Relaxed point defects in Zn2SiO4 (R-3)

Each is one defect in a periodic cell, named by the atoms that it adds and removes. Nearby atoms may have rearranged, and its site needn't be the most stable one. Unless it was free, the lattice is the bulk crystal's, which may come from another functional.

O in place of one Si atom (O49Si11Zn24, charge -2), loosely relaxed in r2SCAN:
84
Lattice="6.9721 4.0253 -6.1916 -6.9721 4.0253 -6.1916 0 8.0506 6.1916" pbc="T T T"
O -2.274 6.738 -10.066
O 2.204 6.833 -10.052
Zn -1.673 5.796 -8.48
Zn -1.191 10.635 -8.537
Zn 2.863 7.718 -8.441
Zn 1.162 5.391 -7.003
Zn 1.696 10.376 -7.033
Zn -2.924 8.307 -6.95
O -0.268 10.63 -6.773
O -1.909 6.61 -6.73
O 2.277 6.952 -6.71
O -4.522 5.761 -5.527
O 4.348 8.063 -5.513
O -2.225 9.348 -5.472
Si -1.243 10.652 -5.458
O -2.234 11.947 -5.46
Zn -4.125 3.848 -5.359
O -2.229 4.259 -5.393
O 0.07 5.374 -5.427
Si -1.531 5.732 -5.392
Zn 5.66 6.602 -5.407
Si 2.738 7.838 -5.413
O 2.042 9.31 -5.359
Zn -1.62 13.775 -5.402
O 0.337 13.645 -5.269
O 4.587 4.965 -5.232
O -4.463 7.803 -4.283
O -4.583 6.367 -4.171
O -0.389 10.614 -4.066
O -1.786 6.582 -4.038
O 2.324 7.056 -4.034
O 2.457 4.081 -3.88
Si 4.078 4.238 -3.87
O 6.74 6.881 -3.92
Zn -2.636 8.315 -3.868
Zn 1.55 10.404 -3.878
O 2.175 12.246 -3.886
Si 1.224 13.572 -3.906
Zn 1.107 5.52 -3.791
O 4.86 10.524 -3.641
O -4.602 11.093 -3.585
O 0.275 13.566 -2.569
O -2.131 3.754 -2.464
O 4.594 5.009 -2.523
Si -1.226 2.444 -2.359
Zn -2.053 5.713 -2.255
Zn 2.756 7.817 -2.302
Si 5.354 9.698 -2.311
Zn -1.216 10.668 -2.306
Si -4.131 11.922 -2.295
O 4.634 8.242 -2.25
O 1.926 9.585 -2.159
O -2.497 12.098 -2.242
O 0.16 5.589 -2.115
O -2.358 9.097 -2.128
O -4.069 5.535 -1.979
O -0.407 2.369 -0.956
O 5.037 10.544 -0.955
O 2.122 4.24 -0.917
Zn -5.759 9.613 -0.864
O -4.662 11.221 -0.911
Zn 1.493 2.415 -0.827
Si 1.114 5.523 -0.805
O 2.112 6.828 -0.762
O -4.459 8.17 -0.761
Si 1.587 10.381 -0.787
O -0.029 10.644 -0.76
O 2.281 11.853 -0.81
Zn 4.172 12.279 -0.777
O -2.058 6.95 -0.664
Si -2.841 8.365 -0.749
O 2.062 9.543 0.53
O 0.226 5.433 0.559
O -2.426 9.231 0.584
Zn -1.703 5.742 0.776
Zn -1.146 10.717 0.827
Zn 2.767 7.664 0.856
Zn 0.736 4.509 2.234
Zn -2.845 8.306 2.257
Zn 1.711 10.335 2.279
O -0.241 10.401 2.526
O 0.001 5.424 3.827
O -2.254 9.221 3.841
O 2.272 9.439 3.887

O in place of one Si atom (O49Si11Zn24, charge -4), loosely relaxed in r2SCAN:
84
Lattice="6.9721 4.0253 -6.1916 -6.9721 4.0253 -6.1916 0 8.0506 6.1916" pbc="T T T"
O -2.188 6.738 -10.101
O 2.254 6.801 -10.045
Zn -1.649 5.757 -8.524
Zn 2.827 7.82 -8.5
Zn -1.27 10.789 -8.462
Zn 1.771 10.446 -7.085
Zn 1.064 5.413 -6.985
Zn -2.783 8.336 -6.972
O 2.07 7.051 -6.81
O -0.259 10.522 -6.781
O -1.938 6.556 -6.746
O 4.286 7.929 -5.815
O -2.344 4.246 -5.451
Si 2.709 7.842 -5.526
Zn -1.44 13.755 -5.456
Zn -4.284 3.781 -5.437
O -0.007 5.347 -5.373
O -4.813 5.635 -5.375
Si -1.613 5.702 -5.378
Zn 5.837 6.506 -5.44
O -2.193 9.286 -5.406
O 2.107 9.355 -5.418
Si -1.202 10.587 -5.432
O -2.153 11.909 -5.404
O 4.643 4.982 -5.236
O 0.424 13.564 -5.242
O -6.083 6.038 -4.672
O 2.291 7.087 -4.122
Zn -6.033 7.996 -4.137
O -0.324 10.545 -4.062
O -1.926 6.556 -4.043
O 2.534 4.077 -3.889
Si 4.159 4.226 -3.885
O 6.058 7.591 -3.914
Zn 1.619 10.441 -3.939
Si 1.27 13.54 -3.899
Zn 1.161 5.478 -3.818
Zn -2.848 8.239 -3.771
O 2.262 12.242 -3.774
O -0.175 2.441 -3.686
O 4.814 10.399 -3.543
O -4.563 8.75 -3.347
O 0.292 13.559 -2.567
O -2.139 3.771 -2.53
O 4.695 5.011 -2.549
Si -1.176 2.502 -2.387
Zn 2.618 7.861 -2.372
O -2.427 12.025 -2.359
Si -4.066 12.068 -2.363
Zn -1.186 10.549 -2.314
O 2.557 1.597 -2.243
O -4.125 5.664 -2.224
Zn -2.056 5.705 -2.187
O 1.836 9.644 -2.18
O 0.247 5.52 -2.137
Si 5.285 9.641 -2.15
O -2.066 8.865 -1.987
O 6.838 9.344 -2.04
O 4.425 8.259 -1.943
Zn -5.265 9.451 -1.656
O -4.615 11.231 -1.073
O -0.303 2.463 -1.029
O 4.869 10.58 -0.87
Zn 1.61 2.445 -0.808
O 2.259 4.263 -0.84
Si 1.166 5.494 -0.793
O 2.077 6.858 -0.795
Si 1.574 10.469 -0.807
O 2.264 11.943 -0.811
Zn 4.155 12.347 -0.781
O -0.033 10.78 -0.748
Si -2.628 8.196 -0.606
O -1.996 6.708 -0.483
O -4.256 8.136 -0.548
O 0.312 5.294 0.548
O 2.068 9.618 0.479
Zn 2.857 7.747 0.728
O -2.152 9.077 0.697
Zn -1.161 10.758 0.835
Zn -1.578 5.396 1.017
Zn -2.759 8.208 2.329
Zn 1.775 10.283 2.279
O 2.208 7.565 2.484
O -2.151 9.237 3.849

O in place of one Si atom (O49Si11Zn24, charge -1, atomic moments summing to 0.9 μB), loosely relaxed in r2SCAN:
84
Lattice="6.9721 4.0253 -6.1916 -6.9721 4.0253 -6.1916 0 8.0506 6.1916" pbc="T T T"
O -2.267 6.743 -10.061
O 2.2 6.822 -10.035
Zn -1.684 5.764 -8.489
Zn -1.186 10.672 -8.54
Zn 2.891 7.704 -8.449
Zn 1.69 10.367 -7.071
Zn 1.159 5.401 -6.999
Zn -2.885 8.328 -6.979
O -0.273 10.593 -6.779
O -1.975 6.572 -6.736
O 2.274 6.987 -6.735
O 4.371 8.057 -5.532
O -2.235 9.327 -5.456
Si -1.24 10.628 -5.453
O -2.223 11.928 -5.454
Zn -4.096 3.766 -5.361
O -2.23 4.227 -5.399
O 0.057 5.406 -5.428
O -4.566 5.734 -5.399
Si -1.55 5.711 -5.404
Zn 5.707 6.621 -5.403
Si 2.761 7.849 -5.428
O 2.105 9.347 -5.423
Zn -1.633 13.767 -5.397
O 4.622 4.99 -5.223
O 0.325 13.646 -5.25
O -4.896 6.382 -4.165
O -4.522 7.749 -4.238
O 2.314 7.095 -4.051
O -0.375 10.573 -4.071
O -1.861 6.536 -4.046
O 2.482 4.094 -3.87
Si 4.107 4.248 -3.871
O 6.746 7.035 -3.908
Zn -2.641 8.285 -3.874
Zn 1.566 10.387 -3.901
O 2.166 12.24 -3.884
Si 1.211 13.562 -3.889
Zn 1.14 5.528 -3.818
O -0.237 2.385 -3.654
O 4.853 10.543 -3.634
O -4.616 11.035 -3.591
O 0.266 13.564 -2.553
O 4.631 5.03 -2.532
O -2.118 3.773 -2.394
Si -1.201 2.455 -2.331
Zn -1.923 5.706 -2.253
Zn 2.76 7.829 -2.306
O 4.636 8.257 -2.254
Si 5.33 9.726 -2.292
Zn -1.201 10.633 -2.308
Si -4.132 11.884 -2.309
O -2.5 12.056 -2.266
O -4.119 5.574 -2.165
O 1.944 9.601 -2.167
O 0.208 5.584 -2.127
O -2.362 9.059 -2.138
O -0.351 2.366 -0.944
Zn 1.567 2.389 -0.854
O 2.145 4.222 -0.869
O 4.985 10.55 -0.934
O -4.669 11.216 -0.91
Si 1.147 5.522 -0.803
O 2.154 6.815 -0.773
O -4.485 8.154 -0.794
Si -2.864 8.337 -0.761
Zn -5.779 9.61 -0.826
Si 1.597 10.385 -0.788
O -0.024 10.629 -0.759
O 2.275 11.867 -0.786
Zn 4.165 12.302 -0.761
O -2.133 6.888 -0.678
O 0.237 5.482 0.55
O 2.069 9.539 0.528
O -2.436 9.198 0.572
Zn -1.699 5.746 0.803
Zn -1.137 10.674 0.823
Zn 2.776 7.665 0.858
Zn 0.754 4.709 2.268
Zn -2.86 8.324 2.279
Zn 1.719 10.351 2.267
O -0.017 5.489 3.867
O -2.246 9.245 3.856
O 2.28 9.408 3.862

O in place of one Si atom (O49Si11Zn24, charge -3, atomic moments summing to 0.9 μB), loosely relaxed in r2SCAN:
84
Lattice="6.9721 4.0253 -6.1916 -6.9721 4.0253 -6.1916 0 8.0506 6.1916" pbc="T T T"
O -2.246 6.696 -10.131
O 2.282 6.789 -10.039
Zn -1.628 5.802 -8.528
Zn 2.823 7.841 -8.511
Zn -1.241 10.637 -8.513
O -4.394 5.717 -8.248
Zn 1.128 5.445 -6.974
Zn -2.851 8.289 -6.972
Zn 1.741 10.464 -7.034
O 2.194 7.048 -6.769
O -0.251 10.553 -6.8
O -1.936 6.551 -6.749
Zn -4.149 3.617 -5.474
Zn 5.566 6.557 -5.467
O 4.293 8.021 -5.52
O -2.149 9.243 -5.452
Si -1.219 10.577 -5.469
O -2.222 11.867 -5.508
O -2.273 4.216 -5.435
O 0.017 5.387 -5.383
O -4.73 5.502 -5.398
Si -1.596 5.702 -5.391
Si 2.679 7.858 -5.437
O 2.058 9.358 -5.387
Zn -1.493 13.697 -5.448
O 4.523 4.934 -5.257
O 0.383 13.63 -5.244
O -5.171 5.854 -4.114
O -1.973 6.549 -4.061
O 2.221 7.071 -4.073
Zn -6.136 8.237 -4.053
O -0.361 10.613 -4.087
O 6.609 6.812 -3.958
O 2.451 3.994 -3.87
Si 4.068 4.168 -3.897
Zn 1.571 10.443 -3.907
Si 1.243 13.565 -3.909
Zn 1.139 5.426 -3.795
Zn -2.867 8.258 -3.816
O 2.209 12.247 -3.826
O -0.179 2.412 -3.624
O 4.775 10.481 -3.598
O -4.534 9.007 -3.538
O 4.59 4.958 -2.556
O 0.307 13.609 -2.549
O -2.134 3.752 -2.427
O -2.453 12.081 -2.405
Si -1.188 2.464 -2.336
Zn 2.635 7.835 -2.327
O 4.526 8.179 -2.256
Si 5.301 9.621 -2.294
Zn -1.198 10.62 -2.33
Si -4.077 12.182 -2.31
Zn -1.976 5.71 -2.226
O 1.873 9.624 -2.182
O 0.21 5.505 -2.109
O -4.028 5.664 -2.055
O -2.139 8.973 -2.049
Zn -5.254 9.51 -1.769
O -4.616 11.233 -1.099
O -0.363 2.401 -0.934
O 4.956 10.47 -0.948
O 2.273 11.934 -0.866
O 2.018 6.867 -0.75
Si 1.583 10.462 -0.82
O -0.027 10.756 -0.767
Zn 4.177 12.224 -0.806
Zn 1.524 2.483 -0.678
O 2.185 4.279 -0.701
Si 1.099 5.508 -0.746
Si -2.686 8.302 -0.676
O -1.977 6.85 -0.585
O -4.313 8.189 -0.645
O 2.091 9.632 0.463
O 0.167 5.314 0.561
O -2.257 9.172 0.654
Zn 2.798 7.735 0.783
Zn -1.705 5.663 0.887
Zn -1.081 10.737 0.858
Zn -2.832 8.302 2.303
Zn 1.761 10.146 2.334
O 2.091 7.871 2.524
O -0.101 5.276 3.799
O -2.161 9.203 3.865

O in place of one Si atom (O49Si11Zn24, charge +1, atomic moments summing to 0.8 μB), loosely relaxed in r2SCAN:
84
Lattice="6.9721 4.0253 -6.1916 -6.9721 4.0253 -6.1916 0 8.0506 6.1916" pbc="T T T"
O -2.262 6.714 -10.049
O 2.185 6.81 -10.023
Zn -1.691 5.712 -8.495
Zn -1.186 10.659 -8.501
Zn 2.899 7.649 -8.44
Zn 1.152 5.403 -6.974
Zn -2.835 8.318 -7.001
Zn 1.628 10.396 -6.966
O -0.304 10.579 -6.761
O -2.043 6.521 -6.739
O 2.29 6.991 -6.716
Zn 5.698 6.59 -5.459
O 4.411 8.034 -5.503
Zn -4.117 3.7 -5.362
O -2.286 4.195 -5.41
O 0.018 5.4 -5.411
Si -1.589 5.673 -5.414
Si 2.791 7.852 -5.416
O -2.269 9.326 -5.446
O 2.169 9.367 -5.407
Si -1.259 10.62 -5.425
O -2.217 11.933 -5.424
Zn -1.63 13.781 -5.402
O -4.809 5.788 -5.273
O 4.67 4.953 -5.23
O 0.314 13.611 -5.214
O -4.584 7.798 -4.256
O -5.111 6.555 -4.188
O -0.375 10.527 -4.062
O -1.957 6.478 -4.048
O 2.327 7.107 -4.048
Si 4.141 4.225 -3.873
Zn 1.195 5.526 -3.868
O 6.713 7.112 -3.92
Zn -2.563 8.27 -3.885
Zn 1.569 10.377 -3.868
O 2.175 12.225 -3.871
Si 1.204 13.534 -3.858
O 2.513 4.093 -3.849
O -0.27 2.448 -3.662
O 4.95 10.558 -3.658
O -4.65 10.987 -3.618
O 4.685 5.02 -2.545
O 0.262 13.543 -2.523
Si -1.227 2.488 -2.338
O -2.141 3.827 -2.344
Zn -1.677 5.697 -2.275
Zn 2.783 7.846 -2.317
O 4.688 8.241 -2.334
Si 5.376 9.722 -2.316
Zn -1.205 10.604 -2.303
Si -4.159 11.855 -2.309
O -2.537 12.006 -2.301
O -4.392 5.533 -2.203
O 0.301 5.586 -2.139
O -2.365 9.012 -2.149
O 1.967 9.6 -2.145
O -0.345 2.392 -0.966
O 4.984 10.52 -0.958
Zn 1.575 2.404 -0.941
O -4.709 11.204 -0.913
O 2.185 4.202 -0.833
Si 1.226 5.529 -0.806
O 2.251 6.797 -0.779
O -4.497 8.13 -0.816
Si -2.873 8.27 -0.784
Zn -5.791 9.57 -0.752
Si 1.59 10.392 -0.778
O -0.032 10.633 -0.766
O 2.273 11.871 -0.753
Zn 4.168 12.278 -0.777
O -2.229 6.769 -0.746
O 0.296 5.538 0.543
O -2.404 9.106 0.547
O 2.039 9.539 0.546
Zn -1.667 5.732 0.788
Zn 2.813 7.739 0.817
Zn -1.164 10.632 0.798
Zn 1.083 5.415 2.299
Zn -2.853 8.304 2.288
Zn 1.69 10.387 2.257
O 2.233 9.361 3.822
O 0.029 5.471 3.889
O -2.285 9.292 3.855

Zn in place of one O atom (O47Si12Zn25, charge +2), loosely relaxed in r2SCAN:
84
Lattice="6.9721 4.0253 -6.1916 -6.9721 4.0253 -6.1916 0 8.0506 6.1916" pbc="T T T"
O -2.281 6.694 -10.059
O 2.29 6.689 -10.023
Zn -1.179 10.599 -8.73
Zn -1.656 5.719 -8.51
Zn 2.91 7.582 -8.43
Zn 1.637 10.288 -7.071
Zn 1.068 5.405 -6.895
Zn -2.849 8.307 -6.948
O -0.325 10.508 -6.882
O -2.118 6.475 -6.749
O 2.226 6.984 -6.719
O -2.282 4.059 -5.541
O 4.393 7.932 -5.485
O 2.234 9.357 -5.456
Si -1.225 10.627 -5.509
O -2.122 11.996 -5.508
Zn -4.183 3.606 -5.433
Si -1.727 5.576 -5.448
Si 2.766 7.807 -5.413
O -2.345 9.419 -5.437
Zn -1.509 13.84 -5.392
O -0.111 5.529 -5.284
O 4.632 4.94 -5.199
O -4.786 5.487 -5.213
Zn 5.766 6.509 -5.235
O 0.408 13.564 -5.231
O -2.477 6.244 -4.077
O -0.344 10.536 -4.139
O 2.27 7.11 -4.028
Si -4.175 6.226 -3.911
O -4.638 7.782 -3.875
Zn 1.573 10.309 -3.903
O 2.478 4.075 -3.817
Si 4.104 4.198 -3.85
Zn 1.179 5.507 -3.818
Zn -3.354 9.203 -3.814
O 2.216 12.136 -3.831
Si 1.263 13.462 -3.842
O -4.618 11.058 -3.688
O -0.281 2.371 -3.61
O 4.634 4.994 -2.516
O -4.538 5.485 -2.519
O 0.286 13.497 -2.522
O 4.652 8.255 -2.376
Zn -1.142 10.594 -2.351
O -2.507 12.003 -2.394
Si -1.216 2.459 -2.26
O -2.132 3.804 -2.334
Zn -1.6 5.647 -2.293
Zn 2.747 7.809 -2.283
Si 5.413 9.673 -2.308
Si -4.114 11.887 -2.296
O 0.32 5.516 -2.057
O -2.398 9.078 -2.149
O 2.009 9.613 -2.124
O 5.095 10.542 -0.989
O -4.676 11.062 -1.018
O -0.366 2.386 -0.868
O -2.136 6.767 -0.824
O -4.448 8.007 -0.809
Si -2.836 8.248 -0.814
Zn -5.736 9.427 -0.797
Si 1.584 10.407 -0.766
O -0.036 10.632 -0.773
Zn 1.571 2.263 -0.704
O 2.165 4.129 -0.671
Si 1.229 5.458 -0.704
O 2.194 6.776 -0.711
O 2.245 11.894 -0.693
Zn 4.144 12.27 -0.745
O -2.353 9.016 0.551
O 1.994 9.551 0.577
O 0.272 5.468 0.683
Zn -1.834 5.65 0.699
Zn 2.947 7.867 0.699
Zn -1.142 10.548 0.822
Zn 0.404 3.787 2.206
Zn 0.475 6.627 2.274
Zn -2.84 8.332 2.305
Zn 1.673 10.374 2.333
O -1.689 6.593 2.489
O 0.085 5.316 3.769
O -2.271 9.255 3.898
O 2.2 9.343 3.896

Zn in place of one O atom (O47Si12Zn25, charge +4), loosely relaxed in r2SCAN:
84
Lattice="6.9721 4.0253 -6.1916 -6.9721 4.0253 -6.1916 0 8.0506 6.1916" pbc="T T T"
Zn 0.274 8.131 -11.348
O -2.241 6.673 -9.995
O 2.254 6.886 -9.978
O -2.154 9.014 -8.671
Zn -1.717 5.649 -8.434
Zn 2.975 7.705 -8.368
Zn -1.484 10.733 -8.195
Zn 1.653 10.376 -7.035
Zn -2.849 8.289 -6.926
Zn 1.077 5.545 -6.845
O -2.294 6.415 -6.715
O 2.369 7.036 -6.652
O -0.282 10.627 -6.715
Zn 5.498 6.694 -5.753
O -2.158 4.019 -5.491
Si -1.781 5.588 -5.408
O -2.221 9.315 -5.411
O 2.208 9.451 -5.423
Si -1.219 10.614 -5.363
O -2.222 11.906 -5.426
Zn -1.756 13.736 -5.402
O -0.161 5.689 -5.278
Si 2.766 7.929 -5.335
O 4.412 8.082 -5.3
O -5.178 5.402 -5.159
O 0.284 14.143 -5.163
O 5.258 4.811 -5.133
O -2.678 6.162 -4.081
O 2.704 4.251 -4.016
O 2.246 7.195 -3.992
O -4.707 7.809 -3.981
O -0.352 10.599 -4.004
O 2.06 12.342 -3.995
Zn 1.221 5.549 -3.882
Si -4.394 6.228 -3.928
Zn 1.582 10.448 -3.884
Si 4.318 4.219 -3.83
Zn -3.193 9.03 -3.793
Si 1.188 13.685 -3.791
O -0.147 2.514 -3.637
O 4.905 10.627 -3.64
O -4.543 10.845 -3.638
O -4.735 5.519 -2.518
O 0.256 13.674 -2.46
Si -1.136 2.508 -2.348
Zn -1.623 5.756 -2.259
O 4.575 8.288 -2.34
Si 5.314 9.747 -2.327
Si -4.156 11.811 -2.323
O -2.539 11.95 -2.278
O -2.056 3.856 -2.219
O 0.308 5.571 -2.169
Zn 2.626 7.919 -2.249
Zn -1.134 10.599 -2.229
O -2.357 9.065 -2.099
O 2.111 9.778 -2.141
O -0.271 2.296 -0.955
O -4.791 11.154 -0.952
O 5.04 10.569 -0.941
Zn 1.708 2.262 -0.809
O 2.179 4.138 -0.849
Si 1.205 5.459 -0.81
O -2.266 6.809 -0.758
O -4.54 8.143 -0.824
Si -2.916 8.311 -0.775
Zn -5.883 9.514 -0.792
Si 1.696 10.512 -0.754
Zn 4.189 12.302 -0.832
O 2.202 6.764 -0.741
O 0.07 10.664 -0.734
O 2.296 12.04 -0.691
O 0.221 5.405 0.51
O -2.503 9.185 0.571
O 2.196 9.646 0.554
Zn -3.847 11.277 0.714
Zn -1.703 5.832 0.8
Zn 2.777 7.775 0.804
Zn -1 10.485 0.83
Zn 1.011 5.335 2.261
Zn -2.947 8.349 2.315
Zn 1.851 10.498 2.298
O -0.052 5.356 3.844
O -2.24 9.339 3.834
O 2.223 9.306 3.783

Zn in place of one O atom (O47Si12Zn25, charge -2), loosely relaxed in r2SCAN:
84
Lattice="6.9721 4.0253 -6.1916 -6.9721 4.0253 -6.1916 0 8.0506 6.1916" pbc="T T T"
O 2.341 6.64 -10.002
O -2.294 6.776 -10.027
Zn -1.631 5.822 -8.463
Zn -1.053 10.588 -8.537
Zn 2.787 7.841 -8.346
Zn 0.293 8.209 -8.173
Zn 1.848 10.13 -7.568
Zn -2.768 8.393 -7.051
Zn 1.17 5.436 -6.999
O -2.203 6.501 -6.696
O -0.217 10.744 -6.723
O 2.593 6.674 -6.565
O 2.137 9.281 -5.591
O -0.039 5.455 -5.458
Zn 5.69 6.586 -5.49
O -2.204 9.372 -5.466
O -2.334 4.196 -5.363
Si -1.662 5.681 -5.391
Si 2.83 7.806 -5.417
O 4.441 8.055 -5.367
Si -1.192 10.673 -5.435
Zn -1.568 13.836 -5.373
Zn -4.266 3.85 -5.26
O 4.688 4.929 -5.27
O -2.174 11.986 -5.348
O 0.378 13.619 -5.227
O -5.098 5.621 -5.028
O 2.441 4.081 -4.016
O -1.983 6.507 -4.025
O 2.273 7.179 -4.009
O -4.67 8.035 -4.012
Zn 1.598 10.254 -4.018
O -0.345 10.548 -4.044
Si 4.06 4.277 -3.919
Zn 1.182 5.566 -3.927
Zn -2.762 8.311 -3.924
O 2.207 12.105 -3.924
Si 1.284 13.447 -3.881
Si -5.519 6.633 -3.752
O -0.275 2.477 -3.694
O 4.962 10.535 -3.637
O -4.643 11.173 -3.598
O 4.38 5.226 -2.632
O 0.286 13.384 -2.574
Si -1.212 2.495 -2.349
O -2.164 3.807 -2.348
Zn -1.609 5.649 -2.302
Zn 2.891 7.837 -2.304
O 4.779 8.225 -2.269
Si 5.42 9.719 -2.285
Zn -1.22 10.653 -2.326
O -2.513 12.098 -2.266
O 0.368 5.577 -2.153
O -2.303 9.014 -2.154
O 1.945 9.564 -2.176
Si -4.138 11.936 -2.234
O -0.317 2.452 -0.992
O 4.985 10.534 -0.94
O -4.647 11.167 -0.886
O 2.217 4.193 -0.795
Si 1.278 5.526 -0.799
O -2.114 6.747 -0.785
O 2.298 6.806 -0.763
O -4.4 8.003 -0.812
Si -2.796 8.232 -0.808
Zn -5.683 9.436 -0.765
Si 1.571 10.374 -0.816
O -0.049 10.626 -0.769
O 2.252 11.849 -0.825
Zn 4.125 12.309 -0.808
Zn 1.617 2.354 -0.64
O 0.321 5.621 0.525
O -2.318 9.034 0.542
O 2.019 9.55 0.535
Zn -1.633 5.726 0.792
Zn 2.872 7.784 0.813
Zn -1.217 10.649 0.781
O -0.127 3.017 2.139
Zn 1.164 5.568 2.299
Zn -2.839 8.288 2.28
Zn 1.678 10.351 2.313
O -2.18 9.231 3.831
O 0.079 5.567 3.904
O 2.22 9.431 3.948

Zn in place of one O atom (O47Si12Zn25, charge -4), loosely relaxed in r2SCAN:
84
Lattice="6.9721 4.0253 -6.1916 -6.9721 4.0253 -6.1916 0 8.0506 6.1916" pbc="T T T"
O -2.319 6.648 -10.058
Zn 1.005 9.168 -9.555
Zn -1.575 5.775 -8.5
Zn 2.625 7.76 -8.493
Zn -0.947 10.233 -8.538
Zn 1.694 10.097 -7.368
Zn 1.146 5.36 -6.943
O -1.772 6.554 -6.753
Zn -3.14 8.122 -6.804
O 2.469 6.765 -6.675
O -0.233 10.621 -6.656
O -4.18 6.676 -5.613
O 2.237 9.201 -5.528
O -2.269 9.307 -5.482
O -2.439 4.245 -5.376
O 0.007 5.242 -5.361
Si -1.604 5.65 -5.403
Si 2.923 7.716 -5.43
O 4.542 7.869 -5.368
Si -1.247 10.574 -5.412
Zn -1.479 13.762 -5.362
O -2.16 11.931 -5.309
O 0.442 13.554 -5.208
Zn -4.553 4.085 -5.092
O 4.58 4.918 -5.137
Zn 5.971 6.387 -5.032
Si -5.157 7.084 -4.293
O -1.864 6.506 -4.036
O 2.384 7.074 -4.019
Zn 1.51 10.09 -3.987
O -0.432 10.384 -3.993
O 2.396 4.013 -3.931
O 2.131 11.905 -3.9
Si 1.354 13.341 -3.864
Si 4.025 4.149 -3.805
Zn 1.184 5.538 -3.829
Zn -2.536 8.32 -3.827
O 2.588 14.386 -3.81
O -4.432 8.446 -3.693
O -0.418 2.44 -3.62
O 4.925 10.415 -3.613
O -4.712 11.324 -3.559
O 0.343 13.404 -2.559
O 4.406 4.871 -2.402
Zn 3.028 7.862 -2.36
Si -1.351 2.414 -2.253
O -2.262 3.766 -2.26
Zn -1.69 5.606 -2.311
O 4.93 8.087 -2.295
Si 5.454 9.632 -2.269
Zn -1.271 10.614 -2.251
O 2.251 1.495 -2.226
O 0.239 6.029 -2.194
Si -4.168 12.03 -2.187
O -2.526 12.086 -2.236
O 1.885 9.491 -2.127
O -2.157 8.887 -2.003
O 1.895 4.462 -1.048
O -0.461 2.272 -0.911
Si 1.167 5.881 -0.856
O 4.937 10.405 -0.916
Zn 1.407 2.579 -0.785
O 2.388 6.96 -0.794
O -4.426 7.998 -0.765
Zn -5.6 9.526 -0.772
Si 1.523 10.343 -0.783
O -4.676 11.276 -0.837
O 2.255 11.795 -0.815
O -2.291 6.559 -0.725
Si -2.805 8.108 -0.723
O -0.091 10.638 -0.705
Zn 4.152 12.224 -0.677
O 0.29 6.209 0.484
O -2.289 8.897 0.621
O 1.956 9.551 0.581
Zn -1.551 5.561 0.822
Zn -1.385 10.654 0.828
Zn 2.873 7.827 0.863
O 0.397 3.741 1.338
Zn 1.089 5.69 2.232
Zn -2.92 8.194 2.342
Zn 1.529 10.319 2.331
O 0.107 5.623 3.934
O -2.283 9.128 3.908

Zn in place of one O atom (O47Si12Zn25, charge +3, atomic moments summing to 0.6 μB), loosely relaxed in r2SCAN:
84
Lattice="6.9721 4.0253 -6.1916 -6.9721 4.0253 -6.1916 0 8.0506 6.1916" pbc="T T T"
O -2.276 6.679 -10.058
O 2.299 6.683 -10.023
Zn -1.651 5.694 -8.513
Zn -1.324 10.621 -8.491
Zn 2.91 7.572 -8.429
Zn 1.679 10.274 -7.044
Zn 1.071 5.413 -6.89
Zn -2.844 8.277 -6.926
O -2.135 6.454 -6.757
O -0.292 10.499 -6.837
O 2.283 6.968 -6.695
O -2.297 4.05 -5.547
Si -1.217 10.615 -5.471
O -2.116 11.979 -5.528
Zn -4.196 3.596 -5.441
Si -1.741 5.566 -5.45
Zn 5.683 6.496 -5.444
Si 2.784 7.799 -5.384
O 4.429 7.953 -5.413
O -2.335 9.405 -5.429
O 2.272 9.353 -5.429
Zn -1.504 13.823 -5.387
O -0.123 5.53 -5.283
O 4.671 4.911 -5.199
O -4.845 5.471 -5.2
O 0.409 13.556 -5.231
O -2.507 6.227 -4.081
O -0.336 10.531 -4.113
O 2.282 7.092 -4.013
Si -4.202 6.201 -3.907
O -4.658 7.761 -3.869
Zn 1.578 10.317 -3.889
O 2.5 4.087 -3.809
Si 4.123 4.182 -3.847
Zn 1.171 5.496 -3.821
Zn -3.361 9.187 -3.817
O 2.217 12.138 -3.826
Si 1.263 13.464 -3.838
O -4.648 11.054 -3.699
O -0.27 2.386 -3.639
O 4.664 4.974 -2.509
O -4.57 5.465 -2.515
O 0.292 13.503 -2.515
O 4.647 8.256 -2.437
O -2.518 11.988 -2.412
Si -1.197 2.466 -2.293
O -2.128 3.801 -2.316
Zn -1.601 5.651 -2.31
Zn 2.698 7.817 -2.275
Si 5.413 9.681 -2.328
Zn -1.146 10.591 -2.336
Si -4.124 11.878 -2.309
O -2.411 9.084 -2.158
O 0.318 5.511 -2.054
O 2.043 9.63 -2.117
O 5.104 10.521 -0.996
O -4.696 11.062 -1.029
O -0.313 2.407 -0.912
O -2.147 6.771 -0.845
O -4.454 8.008 -0.815
Si -2.843 8.255 -0.823
Zn -5.739 9.425 -0.797
Si 1.595 10.413 -0.759
O -0.023 10.635 -0.779
Zn 4.14 12.246 -0.759
Zn 1.631 2.26 -0.721
O 2.172 4.135 -0.653
Si 1.23 5.456 -0.709
O 2.189 6.777 -0.703
O 2.251 11.902 -0.676
O -2.348 9.013 0.541
O 2.005 9.55 0.578
O 0.261 5.465 0.691
Zn -1.864 5.705 0.69
Zn 2.951 7.866 0.711
Zn -1.14 10.552 0.8
Zn 0.429 3.965 2.151
Zn 0.432 6.727 2.266
Zn -2.855 8.378 2.302
Zn 1.69 10.386 2.324
O -1.673 6.625 2.486
O 0.077 5.282 3.732
O -2.235 9.249 3.905
O 2.2 9.339 3.879
